Relaxed structures: Fm-3m TaC(100) on R-3m Bi(0001)

9 cells of TaC(100) on 5 of Bi(0001), with [001] along [1-210]; the film is strained by +1.5% and −2.3% in the plane and +0.3% along its normal. The learned potential PET-MAD placed the film on the substrate, for up to three pairs of terminations. DFT then relaxed up to 6 Å on each side of the interface, with the rest of the substrate held and the rest of the film rigid, and the same atoms of each slab alone.

The strained slab of Fm-3m TaC(100) alone (54 C and 54 Ta atoms), relaxed in r2SCAN+rVV10:
108
Lattice="4.5237 0 0 -2.2618 19.5881 0 0 0 25.6" pbc="T T F"
C 2.245 1.237 7.153
C -0.017 3.414 7.153
C 2.245 5.59 7.153
C -0.017 7.767 7.153
C 2.245 9.943 7.153
C -0.017 12.12 7.153
C 2.245 14.296 7.153
C -0.017 16.473 7.153
C 2.245 18.649 7.153
Ta -0.017 1.237 7.353
Ta 2.245 3.414 7.353
Ta -0.017 5.59 7.353
Ta 2.245 7.767 7.353
Ta -0.017 9.943 7.353
Ta 2.245 12.12 7.353
Ta -0.017 14.296 7.353
Ta 2.245 16.473 7.353
Ta -0.017 18.649 7.353
C -0.018 1.237 9.423
C 2.244 3.414 9.423
C -0.018 5.59 9.423
C 2.244 7.767 9.423
C -0.018 9.943 9.423
C 2.244 12.119 9.423
C -0.018 14.296 9.423
C 2.244 16.472 9.423
C -0.018 18.649 9.423
Ta 2.244 1.237 9.492
Ta -0.017 3.414 9.492
Ta 2.245 5.59 9.492
Ta -0.017 7.767 9.492
Ta 2.244 9.943 9.492
Ta -0.017 12.12 9.492
Ta 2.244 14.296 9.492
Ta -0.017 16.472 9.491
Ta 2.244 18.649 9.491
Ta -0.017 1.238 11.645
Ta 2.245 3.414 11.645
Ta -0.017 5.591 11.645
Ta 2.245 7.767 11.645
Ta -0.017 9.944 11.645
Ta 2.245 12.12 11.645
Ta -0.017 14.296 11.645
Ta 2.245 16.473 11.645
Ta -0.017 18.649 11.645
C 2.245 1.238 11.704
C -0.016 3.414 11.704
C 2.245 5.591 11.704
C -0.017 7.767 11.704
C 2.245 9.944 11.704
C -0.017 12.12 11.704
C 2.245 14.296 11.704
C -0.017 16.473 11.704
C 2.245 18.649 11.704
C -0.017 1.237 13.912
Ta 2.244 1.237 13.912
Ta -0.017 3.414 13.912
C 2.244 3.414 13.912
C -0.017 5.59 13.912
Ta 2.244 5.59 13.912
Ta -0.017 7.767 13.912
C 2.244 7.767 13.912
C -0.017 9.943 13.912
Ta 2.244 9.943 13.912
Ta -0.017 12.12 13.912
C 2.244 12.12 13.912
C -0.017 14.296 13.912
Ta 2.244 14.296 13.912
Ta -0.017 16.473 13.912
C 2.245 16.473 13.912
C -0.017 18.649 13.912
Ta 2.244 18.649 13.912
Ta -0.018 1.236 16.086
Ta 2.244 3.413 16.086
Ta -0.018 5.589 16.086
Ta 2.244 7.766 16.086
Ta -0.018 9.942 16.086
Ta 2.244 12.119 16.086
Ta -0.018 14.295 16.086
Ta 2.244 16.472 16.086
Ta -0.018 18.648 16.086
C 2.243 1.236 16.162
C -0.019 3.413 16.162
C 2.243 5.589 16.162
C -0.019 7.766 16.162
C 2.243 9.942 16.162
C -0.019 12.118 16.162
C 2.243 14.295 16.162
C -0.019 16.471 16.162
C 2.243 18.648 16.162
Ta 2.248 1.239 18.222
Ta -0.014 3.415 18.222
Ta 2.248 5.592 18.222
Ta -0.014 7.768 18.222
Ta 2.248 9.945 18.222
Ta -0.014 12.121 18.222
Ta 2.248 14.298 18.222
Ta -0.014 16.474 18.222
Ta 2.248 18.651 18.222
C -0.014 1.237 18.451
C 2.248 3.414 18.451
C -0.014 5.59 18.451
C 2.248 7.767 18.451
C -0.014 9.943 18.451
C 2.248 12.12 18.451
C -0.014 14.296 18.451
C 2.248 16.473 18.451
C -0.014 18.649 18.451
